Relaxed structures from a DFT study of these cases:
- solid Sn(C14H22N2); molecular crystal, 2 formula units per primitive cell
- gaseous Sn(C14H22N2); 2 formula units per primitive cell

They can include metastable forms, forms that only their symmetry keeps from distorting, and reference structures, such as a clean host or a free molecule. Many lattices were held, and may come from another functional.

The crystal (Sn(C14H22N2)), relaxed in rev-vdW-DF2 with the lattice free:
{"group": "Cmcm", "cell": {"a": 6.856, "b": 10.593, "c": 19.69}, "sites": [["C", "8f", 0, 0.1809, 0.5936], ["C", "8f", 0, 0.3085, 0.2146], ["C", "8f", 0, 0.3236, 0.6075], ["C", "8f", 0, 0.4231, 0.1793], ["C", "8f", 0, 0.4591, 0.713], ["C", "16h", 0.1855, 0.3768, 0.5737], ["H", "8f", 0, 0.163, 0.5385], ["H", "8f", 0, 0.219, 0.187], ["H", "8f", 0, 0.4197, 0.1241], ["H", "16h", 0.1306, 0.1357, 0.6154], ["H", "16h", 0.1822, 0.3568, 0.5188], ["H", "16h", 0.1843, 0.1689, 0.0955], ["H", "16h", 0.2022, 0.479, 0.5801], ["N", "8f", 0, 0.3419, 0.6821], ["Sn", "4c", 0, 0.1866, 0.75]]}

A free molecule (14 C, 22 H, 2 N and 1 Sn atoms), relaxed in rev-vdW-DF2:
39
pbc="F F F"
H -2.322 3.638 0.323
H -3.306 2 1.949
H -0.413 3.001 -1.044
H -2.354 -0.229 2.161
H 1.498 3.278 -0.864
H 2.767 3.186 -2.107
H 2.933 2.275 -0.581
H -0.244 2.343 -2.861
H 1.182 2.335 -3.923
H 0.251 0.837 -3.654
H 3.437 0.245 -1.852
H 2.325 -0.352 -3.126
H 3.236 1.156 -3.365
H -2.824 -1.949 1.399
H -2.373 -3.58 1.948
H -2.113 -3.096 0.25
H -1.082 -1.015 3.396
H -0.788 -2.73 3.764
H 0.569 -1.658 3.323
H 0.2 -3.888 0.384
H 1.311 -3.292 1.658
H -0.064 -4.334 2.084
Sn 1.436 -1.438 -0.58
C -1.902 2.635 0.426
C -2.45 1.724 1.331
C -0.812 2.267 -0.352
C -1.903 0.453 1.448
C -0.226 0.984 -0.263
C -0.794 0.039 0.675
N 0.859 0.537 -1
N -0.189 -1.207 0.73
C 2.216 2.607 -1.348
C 0.625 1.754 -3.172
C 2.704 0.55 -2.617
C -2.079 -2.745 1.293
C -0.487 -1.891 3.117
C 0.259 -3.518 1.421
C 1.56 1.375 -2.005
C -0.644 -2.293 1.635
